Relaxed crystal structures

SrLaMnWO6 (I-4), relaxed in r2SCAN+U:
{"group": "I-4", "cell": {"a": 5.733, "c": 8.001}, "sites": [["Sr", "2a", 0, 0, 0], ["La", "2b", 0, 0, 0.5], ["Mn", "2c", 0, 0.5, 0.25], ["W", "2d", 0, 0.5, 0.75], ["O", "4f", 0, 0.5, 0.5123], ["O", "8g", 0.1791, 0.1978, 0.7379]]}

Mn2O(PO4) (C2/c), relaxed in r2SCAN+U:
{"group": "C2/c", "cell": {"a": 7.558, "b": 7.984, "c": 7.178, "beta": 122.77}, "sites": [["Mn", "4b", 0, 0.5, 0], ["Mn", "4c", 0.25, 0.25, 0], ["P", "4e", 0, 0.1278, 0.25], ["O", "4e", 0, 0.6516, 0.25], ["O", "8f", 0.1841, 0.0152, 0.4132], ["O", "8f", 0.0767, 0.2462, 0.1372]]}

MnTiO(PO4) (C2/c), relaxed in r2SCAN:
{"group": "C2/c", "cell": {"a": 7.671, "b": 7.71, "c": 7.415, "beta": 121.86}, "sites": [["Mn", "4b", 0, 0.5, 0], ["Ti", "4c", 0.25, 0.25, 0], ["P", "4e", 0, 0.1232, 0.25], ["O", "4e", 0, 0.6548, 0.25], ["O", "8f", 0.1805, 0.0066, 0.4047], ["O", "8f", 0.0738, 0.2418, 0.137]]}

MnOsO4 (P21/c), relaxed in r2SCAN:
{"group": "P2_1/c", "cell": {"a": 5.389, "b": 4.507, "c": 5.396, "beta": 112.89}, "sites": [["Mn", "2a", 0, 0, 0], ["Os", "2d", 0.5, 0, 0.5], ["O", "4e", 0.8548, 0.3004, 0.1637], ["O", "4e", 0.3426, 0.3087, 0.6423]]}

MnOsO4 (P21/c), relaxed in r2SCAN+U:
{"group": "P2_1/c", "cell": {"a": 5.534, "b": 4.53, "c": 5.497, "beta": 111.02}, "sites": [["Mn", "2a", 0, 0, 0], ["Os", "2d", 0.5, 0, 0.5], ["O", "4e", 0.8331, 0.3106, 0.1392], ["O", "4e", 0.3608, 0.2769, 0.6728]]}
